Relaxed crystal structures

Y3IrGa3 (C2/m), relaxed in r2SCAN:
{"group": "C2/m", "cell": {"a": 10.829, "b": 4.282, "c": 14.052, "beta": 109.67}, "sites": [["Y", "4i", 0.028, 0, 0.3825], ["Y", "4i", 0.1051, 0, 0.922], ["Y", "4i", 0.2373, 0, 0.238], ["Ir", "4i", 0.2537, 0, 0.6014], ["Ga", "4i", 0.3616, 0, 0.4625], ["Ga", "4i", 0.3923, 0, 0.9241], ["Ga", "4i", 0.4666, 0, 0.7658]]}

LiY3Ga (Cmcm), relaxed in r2SCAN:
{"group": "Cmcm", "cell": {"a": 5.055, "b": 20.008, "c": 5.086}, "sites": [["Li", "4c", 0, 0.1578, 0.25], ["Y", "4c", 0, 0.5655, 0.25], ["Y", "4c", 0, 0.7503, 0.25], ["Y", "4c", 0, 0.9356, 0.25], ["Ga", "4c", 0, 0.3389, 0.25]]}

LiY3Ga (Cmcm), relaxed in r2SCAN:
{"group": "Cmcm", "cell": {"a": 3.61, "b": 16.704, "c": 9.67}, "sites": [["Li", "4a", 0, 0, 0], ["Y", "4c", 0, 0.8933, 0.25], ["Y", "8f", 0, 0.6628, 0.4392], ["Ga", "4c", 0, 0.2564, 0.25]]}

Y3Ni4Ga4 (Immm), relaxed in r2SCAN:
{"group": "Immm", "cell": {"a": 3.793, "b": 4.139, "c": 24.543}, "sites": [["Y", "2a", 0, 0, 0], ["Y", "4j", 0.5, 0, 0.3518], ["Ni", "4i", 0, 0, 0.2526], ["Ni", "4j", 0.5, 0, 0.0986], ["Ga", "4i", 0, 0, 0.4481], ["Ga", "4j", 0.5, 0, 0.1962]]}

Y3Ni4Ga4 (Immm), relaxed in r2SCAN:
{"group": "Immm", "cell": {"a": 13.57, "b": 6.746, "c": 4.083}, "sites": [["Y", "2d", 0.5, 0, 0.5], ["Y", "4e", 0.1316, 0, 0], ["Ni", "8n", 0.3253, 0.1895, 0], ["Ga", "4f", 0.2173, 0.5, 0], ["Ga", "4h", 0, 0.1876, 0.5]]}

Y3IrGa3 (Cmcm), relaxed in r2SCAN:
{"group": "Cmcm", "cell": {"a": 4.269, "b": 10.588, "c": 13.217}, "sites": [["Y", "8f", 0, 0.2762, 0.1014], ["Y", "4c", 0, 0.9912, 0.25], ["Ir", "4a", 0, 0, 0], ["Ga", "8f", 0, 0.5628, 0.0916], ["Ga", "4c", 0, 0.7092, 0.25]]}
